Relaxed structures from a DFT study of an N vacancy near the interface of Si3N4 on Si(111)

They can include metastable forms and reference structures, such as a clean host or a free molecule. Learned potentials proposed many of the starting structures, and made any amorphous part.

A periodic cell (H25N82Si172, charge +1), relaxed in r2SCAN:
279
Lattice="11.5491 0 0 0 13.3358 0 -0.9832 0.6514 26.3475" pbc="T T T"
Si 7.471 6.46 0.443
Si 1.638 3.328 0.472
Si 11.192 6.668 0.475
Si 3.519 0.114 0.646
Si 11.23 0.25 0.648
Si 3.674 6.951 0.582
Si 5.301 3.565 0.681
Si 1.789 10.165 0.665
Si 5.705 10.179 0.723
Si 9.424 3.324 0.873
Si 9.325 10.198 0.922
Si 7.492 0.14 1.11
Si 1.699 5.66 1.139
Si 11.331 8.979 1.274
Si 7.487 8.811 1.383
Si 3.521 2.309 1.504
Si 7.314 2.452 1.529
Si 9.371 5.605 1.545
Si 5.478 5.729 1.507
Si 3.692 9.102 1.492
Si 1.595 12.38 1.455
Si 5.474 12.374 1.539
Si 11.358 2.345 1.666
Si 9.441 12.392 1.767
Si 1.704 5.671 3.636
Si 11.341 8.996 3.718
Si 7.461 8.956 3.783
Si 3.647 9.05 3.838
Si 1.646 12.389 3.839
Si 3.576 2.351 3.864
Si 7.421 2.407 3.886
Si 5.537 5.727 3.871
Si 9.38 5.674 3.894
Si 5.49 12.395 3.879
Si 11.323 2.351 3.985
Si 9.44 12.377 4.052
Si 1.708 7.883 4.531
Si 3.59 4.588 4.599
Si 11.346 4.603 4.619
Si 9.413 7.918 4.597
Si 7.434 11.231 4.578
Si 3.578 11.268 4.617
Si 1.688 1.242 4.725
Si 5.513 1.278 4.674
Si 9.347 1.289 4.725
Si 7.441 4.604 4.69
Si 5.537 7.934 4.673
Si 11.346 11.199 4.666
Si 1.704 7.896 6.927
Si 5.528 1.287 7.033
Si -0.241 4.596 6.994
Si 3.601 4.586 6.997
Si 7.457 4.607 7.038
Si 5.527 7.943 7.026
Si 9.39 7.924 6.966
Si -0.223 11.264 7.009
Si 3.597 11.275 6.958
Si 7.423 11.268 6.959
Si 1.689 1.267 7.075
Si 9.349 1.277 7.078
Si -0.227 6.814 7.748
Si 1.696 10.135 7.711
Si 9.361 10.163 7.696
Si 1.665 3.505 7.838
Si 5.542 3.507 7.848
Si 9.371 3.492 7.85
Si 3.614 6.794 7.795
Si 7.449 6.83 7.786
Si 5.506 10.178 7.79
Si -0.254 13.508 7.828
Si 3.623 13.473 7.789
Si 7.415 13.482 7.849
Si 1.691 10.178 10.037
Si 9.353 10.176 10.026
Si -0.228 6.816 10.101
Si 7.427 6.829 10.139
Si 3.635 13.471 10.126
Si 1.647 3.524 10.22
Si 5.572 3.515 10.24
Si 9.349 3.481 10.232
Si 3.634 6.781 10.172
Si 5.499 10.19 10.158
Si 7.401 13.485 10.248
Si -0.254 13.553 10.203
Si -0.251 9.077 10.716
Si 3.611 2.367 10.827
Si 3.56 9.025 10.834
Si 7.446 9.066 10.839
Si 9.364 5.738 10.877
Si 1.694 12.398 10.867
Si 9.373 12.368 10.872
Si 1.685 5.759 11.013
Si -0.281 2.447 11.113
Si 5.561 5.727 11.114
Si 5.474 12.366 11.109
Si 7.446 2.351 11.153
Si -0.283 9.101 13.008
Si 3.591 2.38 13.123
Si 9.369 5.817 13.201
Si 3.471 9.06 13.152
Si 7.393 9.095 13.163
Si 9.371 12.357 13.197
Si 1.663 12.47 13.206
Si 1.772 5.829 13.408
Si 7.46 2.322 13.634
Si -0.31 2.583 13.555
Si 5.615 5.751 13.57
Si 5.393 12.337 13.555
Si 9.36 8.06 13.88
Si -0.211 11.279 13.89
Si 1.652 1.385 14.025
Si 5.426 8.11 14.015
Si 7.443 11.263 14.023
Si 3.648 4.514 14.082
Si 1.521 8.089 14.089
Si -0.247 5.048 14.229
Si 3.373 11.143 14.17
Si 9.516 1.079 14.287
Si 5.297 1.24 14.325
Si 7.665 4.657 14.358
H 7.635 11.061 15.492
N 9.672 8.225 15.602
N 5.356 8.72 15.642
N 0.123 11.263 15.637
N 1.926 1.495 15.739
N 3.527 3.927 15.692
H 7.12 2.109 15.794
N 1.024 8.465 15.818
N 2.97 10.489 15.817
N -0.531 5.872 15.861
N 9.815 13.624 15.868
H 9.365 9.122 15.97
N 4.75 1.276 16.059
N 8.159 4.747 16.06
H 6.113 8.393 16.239
Si 3.313 2.29 16.304
Si -0.428 7.63 16.326
Si 1.303 10.152 16.339
H 1.491 0.84 16.393
Si 4.26 9.598 16.629
Si 9.767 4.991 16.711
Si 10.925 12.429 16.669
N 7.176 2.205 16.809
H -0.226 3.144 16.775
N 10.4 3.42 17.084
Si 8.716 13.398 17.189
Si 7.137 3.898 17.262
Si 4.037 4.429 17.277
N 6.998 13.012 17.268
Si 5.908 1.156 17.356
N 5.656 4.569 17.517
H 3.192 7.664 17.536
H 8.172 7.861 17.535
H 3.417 12.458 17.569
H 2.029 5.502 17.654
N 5.155 10.607 17.687
N 9.621 11.925 17.66
N 3.609 8.551 17.811
N 0.585 13.114 17.758
N 3.213 2.93 17.885
N 2.962 5.588 18.047
N 0.958 10.465 18.046
Si 6.555 11.521 18.05
N 10.832 8.176 18.06
H 0.21 0.597 18.232
N 9.568 5.818 18.212
Si 9.681 2.689 18.431
Si 9.265 7.45 18.407
N 9.344 1.026 18.48
N 7.796 10.368 18.521
N 3.153 12.229 18.524
N 8.178 3.583 18.67
Si 1.489 12.016 18.756
N 5.073 1.459 18.993
H 10.138 5.438 18.96
Si 0.07 9.376 19.044
Si 9.202 11.207 19.122
Si 4.379 11.211 19.17
Si 4.402 8.444 19.313
Si 3.741 2.588 19.423
N 6.086 8.136 19.373
H 7.203 0.992 19.466
N 5.816 12.096 19.494
H 0.04 3.495 19.584
N -0.632 2.753 19.744
Si 7.309 9.262 19.67
Si 3.065 5.651 19.758
Si 8.536 0.594 19.91
H 1.683 1.582 19.994
N 8.443 7.79 19.994
N 10.307 10.16 20.002
Si 7.734 4.2 20.157
N 3.699 7.189 20.183
Si 5.464 13.606 20.155
N 4 4.194 20.297
N 6.561 5.435 20.273
N 4.076 9.888 20.275
N 8.524 12.283 20.322
N 1.168 9.08 20.369
N 2.47 1.96 20.517
Si 6.792 7.033 20.466
N 1.435 12.085 20.511
N 1.533 6.183 20.595
H 9.035 7.91 20.824
N 9.243 4.488 20.935
Si 2.199 7.786 20.856
N 8.938 1.669 21.177
Si 10.027 2.945 21.188
N 6.704 3.253 21.204
Si 5.461 4.439 21.217
N 7.155 9.913 21.216
N 4.257 12.998 21.278
Si 1.347 10.58 21.404
N 6.434 0.663 21.538
Si 7.726 11.496 21.718
Si 10.216 10.073 21.775
Si 2.668 12.7 21.766
Si 7.43 1.934 21.962
Si 3.747 9.79 22.042
Si 2.015 2.575 22.071
N 0.964 3.965 22.052
Si 0.929 5.64 22.082
N 6.522 7.338 22.156
N 2.72 8.417 22.38
N 2.703 11.068 22.404
Si 9.5 5.057 22.473
Si 6.553 8.963 22.546
N 0.126 10.466 22.534
Si 5.431 13.098 22.548
N -0.676 6.077 22.64
N 9.1 11.096 22.596
N 9.654 8.623 22.742
N 5.211 4.978 22.881
N 6.533 11.902 22.994
N 0.748 1.787 23.101
N 10.059 3.398 23.07
N 5.059 9.602 23.061
N 3.368 2.671 23.153
H 2.873 5.753 23.2
N 8.148 5.512 23.295
N 1.925 6.072 23.41
Si 6.51 6.083 23.387
Si 0.211 3.419 23.485
N 7.749 1.874 23.637
Si 10.567 7.45 23.678
Si 3.17 0.977 23.772
Si 2.081 7.727 23.834
Si 8.904 9.842 23.777
Si 4.409 3.822 23.991
N 4.87 13.87 23.961
N 7.275 9.5 24.07
Si 5.963 10.663 24.079
N 0.469 8.248 24.156
Si 0.178 9.974 24.189
Si 6.286 1.456 24.54
Si 9.15 2.553 24.451
Si 0.585 1.571 24.816
N 5.601 2.946 24.858
N 10.151 10.132 24.903
Si 8.435 5.683 24.989
H 2.019 11.21 24.978
N 0.611 3.374 25.138
N 6.795 6.386 25.141
N 9.74 6.866 25.133
H 3.973 8.293 25.056
N 2.136 0.854 25.233
N 10.349 1.354 25.218
H 6.321 3.603 25.154
N 3.059 7.882 25.218
H 4.891 12.232 25.212
H 3.225 5.435 25.307
N 1.113 10.867 25.272
H 10.068 11.057 25.308
N 3.848 4.641 25.369
N 5.075 11.242 25.389
N 8.711 3.975 25.451
H 7.577 13.193 25.544
N 7.006 0.65 25.806
H 8.135 11.234 25.832

A periodic cell (H25N82Si172, charge -1), relaxed in r2SCAN:
279
Lattice="11.5491 0 0 0 13.3358 0 -0.9832 0.6514 26.3475" pbc="T T T"
Si 1.585 3.41 0.447
Si 7.439 6.507 0.436
Si 3.516 0.123 0.542
Si 11.173 6.702 0.496
Si 11.136 0.373 0.598
Si 3.644 6.989 0.606
Si 5.259 3.58 0.668
Si 1.791 10.179 0.673
Si 5.706 10.224 0.726
Si 9.378 3.38 0.893
Si 9.328 10.255 0.921
Si 7.473 0.16 1.085
Si 1.677 5.702 1.196
Si 11.319 9.009 1.267
Si 1.526 12.445 1.314
Si 3.463 2.321 1.439
Si 7.488 8.858 1.375
Si 7.281 2.477 1.534
Si 5.45 5.748 1.495
Si 3.699 9.14 1.511
Si 5.449 12.42 1.528
Si 9.335 5.653 1.557
Si 11.332 2.417 1.671
Si 9.43 12.451 1.773
Si 1.683 5.719 3.66
Si 11.328 9.028 3.715
Si 1.628 12.425 3.731
Si 3.556 2.364 3.81
Si 7.45 8.987 3.78
Si 7.4 2.429 3.887
Si 5.519 5.749 3.86
Si 9.358 5.711 3.9
Si 3.64 9.083 3.851
Si 5.48 12.421 3.866
Si 11.297 2.391 3.979
Si 9.408 12.406 4.051
Si 1.695 7.922 4.547
Si 3.572 4.6 4.579
Si 11.325 4.636 4.628
Si 9.401 7.951 4.601
Si 11.34 11.244 4.63
Si 3.549 11.313 4.588
Si 7.414 11.258 4.587
Si 1.668 1.261 4.685
Si 5.487 1.305 4.665
Si 9.329 1.317 4.728
Si 7.422 4.628 4.688
Si 5.528 7.955 4.671
Si 1.695 7.924 6.935
Si 3.581 11.302 6.936
Si 1.677 1.28 7.043
Si 5.513 1.303 7.024
Si -0.255 4.62 6.998
Si 3.591 4.597 6.981
Si 7.445 4.625 7.036
Si 9.381 7.948 6.969
Si 5.519 7.959 7.024
Si -0.228 11.29 6.981
Si 7.408 11.285 6.96
Si 9.334 1.296 7.077
Si 1.686 10.163 7.709
Si 9.357 10.188 7.688
Si 1.653 3.517 7.825
Si 5.531 3.521 7.845
Si -0.236 6.835 7.756
Si 3.605 6.805 7.789
Si 7.441 6.848 7.789
Si 5.488 10.197 7.782
Si -0.262 13.527 7.819
Si 3.608 13.492 7.784
Si 7.401 13.5 7.849
Si 9.359 3.51 7.854
Si 1.686 10.193 10.034
Si 9.352 10.191 10.018
Si -0.232 6.828 10.107
Si 7.424 6.838 10.141
Si 3.628 13.482 10.121
Si 1.642 3.53 10.21
Si 5.567 3.522 10.238
Si 9.344 3.491 10.234
Si 3.63 6.786 10.167
Si 5.49 10.199 10.151
Si 7.395 13.495 10.249
Si -0.256 13.563 10.197
Si -0.254 9.09 10.717
Si 3.606 2.376 10.83
Si 3.554 9.031 10.831
Si 7.443 9.078 10.833
Si 9.36 5.747 10.887
Si 1.69 12.409 10.872
Si 9.37 12.379 10.874
Si 1.681 5.763 11.013
Si -0.283 2.454 11.115
Si 5.56 5.732 11.116
Si 5.466 12.373 11.107
Si 7.443 2.36 11.159
Si -0.28 9.101 13.008
Si 3.595 2.38 13.128
Si 3.472 9.054 13.148
Si 9.371 5.816 13.212
Si 7.395 9.094 13.158
Si 9.377 12.356 13.2
Si 1.667 12.467 13.212
Si 1.772 5.821 13.411
Si 7.466 2.32 13.643
Si -0.306 2.579 13.561
Si 5.622 5.742 13.574
Si 5.393 12.335 13.554
Si 9.364 8.061 13.882
Si -0.205 11.274 13.897
Si 1.659 1.381 14.034
Si 5.429 8.098 14.007
Si 7.444 11.261 14.02
Si 3.652 4.51 14.094
Si 1.521 8.082 14.089
Si -0.248 5.044 14.242
Si 3.377 11.133 14.176
Si 9.525 1.073 14.3
Si 5.305 1.238 14.328
Si 7.677 4.651 14.381
H 7.635 11.053 15.488
N 9.679 8.222 15.601
N 5.354 8.687 15.638
N 0.134 11.252 15.641
N 1.939 1.487 15.745
N 3.535 3.922 15.702
H 7.138 2.104 15.808
N 1.025 8.451 15.815
N 2.977 10.467 15.817
N -0.528 5.86 15.874
N 9.829 13.617 15.875
H 9.365 9.111 15.982
N 4.764 1.271 16.057
N 8.181 4.728 16.078
H 6.099 8.341 16.239
Si 3.327 2.282 16.312
Si -0.426 7.62 16.333
Si 1.309 10.135 16.344
H 1.498 0.839 16.404
Si 4.267 9.572 16.632
Si 9.787 4.968 16.744
Si -0.612 12.417 16.678
N 7.189 2.192 16.824
H -0.195 3.136 16.817
N 10.425 3.403 17.118
Si 8.732 13.394 17.204
Si 7.156 3.882 17.288
Si 4.048 4.418 17.295
N 7.013 12.994 17.251
Si 5.92 1.139 17.361
N 5.671 4.558 17.511
H 3.194 7.64 17.544
H 8.194 7.826 17.538
H 3.43 12.421 17.556
H 2.028 5.455 17.668
N 5.171 10.583 17.671
N 9.632 11.91 17.659
N 3.62 8.525 17.812
N 0.602 13.095 17.762
N 3.228 2.915 17.89
N 0.969 10.438 18.046
Si 6.572 11.497 18.031
N 2.958 5.565 18.062
N 10.838 8.161 18.059
N 9.592 5.8 18.239
H 0.212 0.56 18.256
Si 9.279 7.429 18.427
N 9.37 1.011 18.494
Si 9.71 2.676 18.478
N 7.813 10.344 18.511
N 3.167 12.194 18.51
N 8.202 3.575 18.688
Si 1.506 11.986 18.759
N 5.074 1.437 18.98
H 10.093 5.391 19.021
Si 0.085 9.35 19.056
Si 9.217 11.188 19.124
Si 4.397 11.184 19.167
Si 4.4 8.413 19.325
H 7.228 0.979 19.42
Si 3.742 2.572 19.438
N 6.09 8.117 19.374
N 5.834 12.073 19.465
H 0.057 3.466 19.649
Si 7.313 9.248 19.67
N -0.629 2.733 19.792
Si 3.053 5.612 19.784
Si 8.543 0.587 19.927
H 1.688 1.567 19.994
N 8.453 7.78 20
N 10.326 10.142 20.003
Si 5.48 13.579 20.13
Si 7.759 4.18 20.187
N 3.684 7.159 20.184
N 4.02 4.177 20.287
N 6.587 5.423 20.285
N 4.094 9.864 20.272
N 8.538 12.266 20.311
N 1.181 9.03 20.371
N 2.462 1.969 20.518
Si 6.803 7.021 20.475
N 1.453 12.044 20.502
N 1.545 6.095 20.665
H 9.04 7.902 20.835
Si 2.187 7.721 20.895
N 9.252 4.455 20.986
N 8.937 1.657 21.195
N 6.683 3.221 21.163
Si 5.472 4.425 21.217
N 7.177 9.905 21.212
N 4.282 12.962 21.248
Si 10.062 2.918 21.277
Si 1.377 10.544 21.405
N 6.481 0.615 21.483
Si 7.753 11.486 21.718
Si 10.239 10.056 21.785
Si 2.692 12.682 21.765
Si 7.412 1.926 21.955
Si 3.767 9.761 22.049
Si 1.965 2.555 22.091
N 6.518 7.345 22.149
N 0.848 3.862 22.163
Si 0.909 5.537 22.169
N 2.732 8.396 22.391
N 2.73 11.046 22.394
Si 9.522 5.013 22.537
N 0.158 10.43 22.536
Si 5.476 13.076 22.507
Si 6.579 8.965 22.555
N 9.131 11.097 22.59
N -0.682 6.071 22.66
N 9.662 8.627 22.753
N 5.225 4.972 22.877
N 6.555 11.882 22.977
N 0.805 1.662 23.119
N 3.376 2.699 23.113
N 10.026 3.341 23.13
H 2.926 5.786 23.133
N 5.082 9.594 23.068
N 8.154 5.552 23.299
N 1.978 6.048 23.405
Si 6.507 6.094 23.384
N 7.629 1.966 23.622
Si 3.272 1.03 23.738
Si 0.175 3.198 23.709
Si 10.562 7.433 23.685
Si 2.084 7.695 23.848
Si 8.934 9.858 23.791
N 4.924 13.893 23.872
Si 4.378 3.846 23.996
N 7.301 9.514 24.074
Si 5.978 10.669 24.085
N 0.471 8.213 24.153
Si 0.214 9.94 24.199
Si 0.708 13.724 24.365
Si 6.245 1.48 24.54
Si 9.005 2.631 24.506
N 5.511 2.944 24.919
N 10.192 10.17 24.905
Si 8.395 5.759 24.998
H 2.156 10.98 25.043
N 2.342 0.741 25.141
N 6.757 6.467 25.121
H 3.984 8.227 25.077
H 6.238 3.59 25.225
N 0.471 3.828 25.161
N 9.707 6.925 25.152
N 3.037 7.904 25.241
H 4.939 12.254 25.219
N 9.859 1.452 25.323
H 3.054 5.352 25.294
N 1.214 10.721 25.304
H 10.131 11.124 25.25
N 3.809 4.681 25.358
N 5.058 11.252 25.374
N 8.566 4.085 25.475
H 7.884 13.691 25.586
H 8.153 11.268 25.83
N 6.91 13.915 25.77

A periodic cell (H25N82Si172, net moment 1 μB), relaxed in r2SCAN:
279
Lattice="11.5491 0 0 0 13.3358 0 -0.9832 0.6514 26.3475" pbc="T T T"
Si 1.577 3.404 0.436
Si 7.446 6.498 0.425
Si 3.502 0.121 0.529
Si 11.175 6.693 0.486
Si 11.117 0.366 0.59
Si 5.256 3.579 0.643
Si 3.649 6.984 0.594
Si 1.792 10.166 0.665
Si 5.707 10.225 0.719
Si 9.374 3.374 0.887
Si 9.328 10.247 0.917
Si 7.469 0.153 1.081
Si 1.692 5.705 1.205
Si 11.326 9.004 1.272
Si 1.53 12.446 1.332
Si 3.481 2.321 1.447
Si 7.494 8.855 1.384
Si 7.288 2.47 1.548
Si 5.469 5.745 1.496
Si 3.713 9.14 1.517
Si 5.447 12.424 1.534
Si 9.351 5.65 1.566
Si 11.346 2.419 1.678
Si 9.43 12.442 1.776
Si 1.688 5.717 3.664
Si 11.33 9.025 3.715
Si 1.627 12.423 3.741
Si 3.559 2.365 3.814
Si 7.451 8.986 3.784
Si 7.401 2.431 3.895
Si 5.522 5.748 3.861
Si 9.36 5.712 3.904
Si 3.642 9.081 3.853
Si 5.477 12.421 3.869
Si 11.298 2.389 3.983
Si 9.406 12.404 4.052
Si 3.579 4.602 4.589
Si 11.332 4.638 4.635
Si 1.699 7.923 4.554
Si 9.406 7.953 4.609
Si 11.341 11.242 4.637
Si 3.552 11.313 4.599
Si 7.415 11.257 4.594
Si 1.674 1.261 4.694
Si 5.494 1.304 4.675
Si 9.333 1.316 4.736
Si 7.428 4.63 4.697
Si 5.533 7.955 4.678
Si 1.697 7.923 6.941
Si 3.582 11.3 6.944
Si 5.514 1.304 7.032
Si -0.252 4.619 7.003
Si 3.594 4.597 6.988
Si 7.447 4.626 7.043
Si 9.383 7.948 6.975
Si 5.521 7.958 7.029
Si -0.228 11.29 6.987
Si 7.407 11.285 6.966
Si 1.679 1.281 7.05
Si 9.336 1.295 7.084
Si 1.687 10.163 7.714
Si 9.359 10.189 7.694
Si 1.657 3.518 7.832
Si -0.233 6.836 7.761
Si 3.609 6.806 7.795
Si 7.445 6.849 7.795
Si 5.49 10.197 7.789
Si -0.259 13.527 7.826
Si 3.611 13.492 7.79
Si 5.535 3.522 7.853
Si 9.363 3.511 7.859
Si 7.404 13.5 7.856
Si 1.686 10.193 10.038
Si 9.352 10.191 10.024
Si -0.231 6.828 10.111
Si 7.425 6.838 10.146
Si 3.629 13.481 10.127
Si 1.643 3.53 10.216
Si 5.569 3.523 10.244
Si 9.346 3.491 10.239
Si 3.632 6.786 10.172
Si 5.491 10.199 10.157
Si -0.256 13.564 10.202
Si 7.396 13.495 10.254
Si -0.253 9.09 10.72
Si 3.607 2.376 10.833
Si 3.555 9.032 10.834
Si 7.444 9.078 10.838
Si 9.362 5.747 10.889
Si 1.691 12.409 10.876
Si 9.372 12.379 10.878
Si 1.683 5.764 11.017
Si -0.282 2.455 11.119
Si 5.561 5.733 11.12
Si 5.468 12.373 11.112
Si 7.445 2.36 11.163
Si -0.281 9.101 13.01
Si 3.595 2.38 13.129
Si 9.371 5.816 13.213
Si 3.472 9.055 13.151
Si 7.394 9.094 13.161
Si 9.376 12.357 13.204
Si 1.667 12.468 13.214
Si 1.773 5.822 13.412
Si 7.466 2.32 13.644
Si -0.306 2.581 13.564
Si 5.622 5.742 13.576
Si 5.393 12.335 13.557
Si 9.364 8.06 13.883
Si -0.205 11.275 13.898
Si 1.658 1.382 14.034
Si 5.429 8.099 14.008
Si 7.445 11.261 14.023
Si 3.653 4.511 14.093
Si 1.521 8.083 14.09
Si -0.246 5.045 14.242
Si 3.377 11.134 14.177
Si 9.524 1.075 14.301
Si 5.305 1.239 14.328
Si 7.677 4.651 14.38
H 7.636 11.054 15.491
N 9.679 8.221 15.602
N 5.352 8.686 15.639
N 0.134 11.253 15.641
N 1.938 1.486 15.744
N 3.536 3.921 15.699
H 7.137 2.102 15.806
N 1.025 8.452 15.815
N 2.976 10.468 15.816
N -0.527 5.86 15.872
N 9.828 13.618 15.875
H 9.365 9.111 15.982
N 4.763 1.271 16.056
N 8.181 4.728 16.076
H 6.096 8.336 16.241
Si 3.326 2.282 16.31
Si -0.426 7.619 16.333
Si 1.308 10.135 16.343
H 1.496 0.839 16.403
Si 4.266 9.572 16.631
Si 9.787 4.968 16.74
Si -0.613 12.418 16.677
N 7.19 2.19 16.822
H -0.193 3.139 16.816
N 10.427 3.404 17.115
Si 8.73 13.394 17.202
Si 7.155 3.881 17.284
Si 4.048 4.418 17.292
N 7.011 12.994 17.253
Si 5.919 1.139 17.359
N 5.671 4.556 17.512
H 3.191 7.641 17.542
H 8.19 7.825 17.534
H 3.429 12.427 17.559
H 2.028 5.456 17.664
N 5.169 10.583 17.672
N 9.63 11.911 17.658
N 3.616 8.525 17.812
N 0.6 13.096 17.763
N 3.227 2.916 17.887
N 0.967 10.438 18.046
Si 6.57 11.498 18.032
N 2.957 5.566 18.059
N 10.837 8.161 18.058
N 9.59 5.8 18.236
H 0.212 0.562 18.255
Si 9.276 7.429 18.422
N 9.368 1.01 18.493
Si 9.71 2.675 18.472
N 7.811 10.345 18.511
N 3.165 12.196 18.512
N 8.202 3.574 18.684
Si 1.504 11.987 18.757
N 5.073 1.436 18.979
H 10.117 5.404 19.007
Si 0.083 9.35 19.053
Si 9.215 11.188 19.121
Si 4.394 11.183 19.164
Si 4.398 8.414 19.323
H 7.226 0.979 19.423
Si 3.743 2.571 19.433
N 6.088 8.119 19.373
N 5.83 12.072 19.469
H 0.055 3.466 19.647
Si 7.312 9.249 19.668
N -0.629 2.731 19.79
Si 3.052 5.613 19.779
Si 8.542 0.585 19.924
H 1.687 1.565 19.99
N 8.451 7.78 19.996
N 10.324 10.142 20.002
Si 5.476 13.579 20.129
Si 7.757 4.182 20.179
N 3.683 7.159 20.183
N 4.016 4.177 20.286
N 6.585 5.424 20.282
N 4.091 9.864 20.272
N 8.537 12.266 20.311
N 1.178 9.031 20.371
N 2.462 1.967 20.514
Si 6.803 7.022 20.469
N 1.452 12.043 20.502
N 1.544 6.097 20.663
H 9.04 7.901 20.83
Si 2.187 7.723 20.89
N 9.249 4.452 20.984
N 8.934 1.653 21.197
N 6.682 3.221 21.157
Si 5.471 4.425 21.209
N 7.177 9.905 21.213
Si 10.056 2.915 21.268
N 4.277 12.967 21.253
Si 1.374 10.541 21.403
N 6.476 0.616 21.485
Si 7.751 11.487 21.715
Si 10.236 10.058 21.781
Si 2.687 12.676 21.76
Si 7.407 1.927 21.949
Si 3.766 9.761 22.046
Si 1.969 2.56 22.079
N 6.519 7.344 22.147
N 0.853 3.867 22.163
Si 0.911 5.542 22.165
N 2.73 8.397 22.389
N 2.727 11.043 22.396
Si 9.523 5.013 22.529
N 0.155 10.431 22.535
Si 5.473 13.076 22.508
Si 6.578 8.964 22.553
N 9.129 11.098 22.591
N -0.682 6.07 22.659
N 9.66 8.627 22.754
N 5.226 4.969 22.874
N 6.553 11.882 22.978
N 0.807 1.666 23.108
N 3.375 2.697 23.11
N 10.026 3.341 23.13
H 2.924 5.793 23.129
N 5.079 9.591 23.068
N 8.155 5.548 23.297
N 1.976 6.05 23.408
Si 6.507 6.092 23.374
N 7.62 1.974 23.62
Si 3.273 1.03 23.732
Si 0.176 3.198 23.695
Si 10.562 7.434 23.679
Si 2.081 7.699 23.841
Si 8.931 9.859 23.789
N 4.922 13.892 23.876
Si 4.376 3.847 23.987
N 7.299 9.512 24.076
Si 5.977 10.667 24.081
N 0.469 8.214 24.157
Si 0.209 9.94 24.193
Si 0.726 13.703 24.317
Si 6.238 1.484 24.539
Si 8.999 2.632 24.495
N 5.503 2.95 24.929
N 10.189 10.172 24.907
Si 8.397 5.758 24.989
H 2.151 10.988 25.035
N 2.339 0.741 25.136
N 6.759 6.461 25.119
H 3.976 8.251 25.071
H 6.24 3.596 25.215
N 0.475 3.817 25.158
N 9.71 6.92 25.151
N 3.035 7.911 25.239
H 10.13 11.13 25.24
H 4.933 12.253 25.213
N 9.846 1.458 25.328
N 3.796 4.684 25.345
H 3.035 5.346 25.277
N 1.212 10.721 25.303
N 5.059 11.251 25.374
N 8.571 4.084 25.478
H 7.88 13.696 25.583
H 8.149 11.264 25.829
N 6.907 13.919 25.769
